Relaxed crystal structures

Y2O2(CN2) (P63/mmc), relaxed in r2SCAN:
{"group": "P6_3/mmc", "cell": {"a": 3.707, "c": 16.368}, "sites": [["Y", "4f", "1/3", "2/3", 0.0887], ["C", "2b", 0, 0, 0.25], ["O", "4f", "1/3", "2/3", 0.5516], ["N", "4e", 0, 0, 0.175]]}

CaY2Te2Se2 (P2/m), relaxed in r2SCAN:
{"group": "P2/m", "cell": {"a": 7.223, "b": 4.306, "c": 7.333, "beta": 102.5}, "sites": [["Ca", "1a", 0, 0, 0], ["Y", "1f", 0, 0.5, 0.5], ["Y", "1g", 0.5, 0, 0.5], ["Te", "2n", 0.2812, 0.5, 0.2341], ["Se", "2m", 0.2139, 0, 0.7075]]}

CaYAlO4 (Aem2), relaxed in r2SCAN:
{"group": "Aem2", "cell": {"a": 5.202, "b": 5.151, "c": 11.733}, "sites": [["Ca", "4c", 0.2443, 0.25, 0], ["Y", "4c", 0.2642, 0.25, 0.285], ["Al", "4c", 0.2493, 0.25, 0.6379], ["O", "4c", 0.2205, 0.25, 0.4733], ["O", "4c", 0.2909, 0.25, 0.8107], ["O", "4a", 0, 0, 0.6587], ["O", "4b", 0.5, 0, 0.6385]]}

CaY2Se2S2 (P2/m), relaxed in r2SCAN:
{"group": "P2/m", "cell": {"a": 6.877, "b": 4.087, "c": 6.981, "beta": 104.94}, "sites": [["Ca", "1a", 0, 0, 0], ["Y", "1f", 0, 0.5, 0.5], ["Y", "1g", 0.5, 0, 0.5], ["Se", "2n", 0.2689, 0.5, 0.2474], ["S", "2m", 0.2212, 0, 0.7125]]}

SrY2Te4 (P2/m), relaxed in r2SCAN:
{"group": "P2/m", "cell": {"a": 7.578, "b": 4.461, "c": 8.063, "beta": 107.59}, "sites": [["Sr", "1a", 0, 0, 0], ["Y", "1f", 0, 0.5, 0.5], ["Y", "1g", 0.5, 0, 0.5], ["Te", "2m", 0.2423, 0, 0.7249], ["Te", "2n", 0.264, 0.5, 0.2682]]}
